Relaxed point defects in RbRu2O6 (P-31m)

Each is one defect in a periodic cell, named by the atoms that it adds and removes. Nearby atoms may have rearranged, and its site needn't be the most stable one. Unless it was free, the lattice is the bulk crystal's, which may come from another functional.

One O vacancy (O47Rb8Ru16, net moment 0.7 μB), relaxed in r2SCAN:
71
Lattice="-0.0443 9.0649 -6.1756 0 18.1298 0 10.2618 9.0649 -12.2762" pbc="T T T"
O 9.839 22.539 -16.399
O 9.353 25.38 -16.402
O 9.353 29.01 -16.402
O 9.839 31.85 -16.399
O 9.226 16.436 -16.262
O 9.226 19.824 -16.262
Ru 7.835 25.728 -15.371
Ru 7.835 28.661 -15.371
Ru 10.102 15.167 -15.243
Ru 10.102 21.092 -15.243
O 8.54 15.339 -14.281
O 8.54 20.921 -14.281
O 8.72 24.391 -14.344
O 8.356 27.195 -14.253
O 8.72 29.998 -14.344
O 8.09 18.13 -14.172
Rb 10.225 18.13 -12.254
Rb 5.11 27.195 -12.294
Rb 7.724 13.532 -12.237
Rb 5.233 18.13 -12.223
Rb 7.724 22.728 -12.237
O 7.088 9.065 -10.27
O 4.592 13.646 -10.319
O 6.793 15.404 -10.268
O 7.302 18.13 -10.313
O 6.793 20.855 -10.268
O 4.592 22.613 -10.319
O 6.682 11.841 -10.211
O 6.682 24.419 -10.211
O 4.122 25.44 -10.238
O 4.122 28.949 -10.238
O 4.186 16.375 -10.069
O 4.186 19.884 -10.069
Ru 5.05 12.155 -9.248
Ru 5.331 15.109 -9.192
Ru 5.331 21.15 -9.192
Ru 5.05 24.104 -9.248
Ru 2.548 25.732 -9.19
Ru 2.548 28.658 -9.19
Ru 7.55 7.6 -9.13
Ru 7.55 10.529 -9.13
Ru 2.579 16.365 -9.053
Ru 2.579 19.894 -9.053
O 2.422 18.13 -8.483
O 3.483 11.905 -8.216
O 6.261 16.366 -8.15
O 6.261 19.894 -8.15
O 3.483 24.355 -8.216
O 6.018 7.278 -8.127
O 6.018 10.852 -8.127
O 5.684 13.652 -8.106
O 5.684 22.608 -8.106
O 3.105 27.195 -8.062
O 3.603 15.313 -8.044
O 3.603 20.946 -8.044
Rb -0.018 9.065 -6.118
Rb 2.502 13.526 -6.065
Rb 2.502 22.733 -6.065
O 1.581 6.528 -4.093
O 1.581 11.602 -4.093
O 1.595 15.343 -4.07
O 2.054 18.13 -4.145
O 1.595 20.917 -4.07
Ru 0.098 15.028 -3.014
Ru 0.098 21.231 -3.014
O 1.005 16.376 -2
O 1.005 19.883 -2
O 0.492 4.502 -1.895
O 0.492 13.628 -1.895
O 0.928 7.053 -1.836
O 0.928 11.076 -1.836
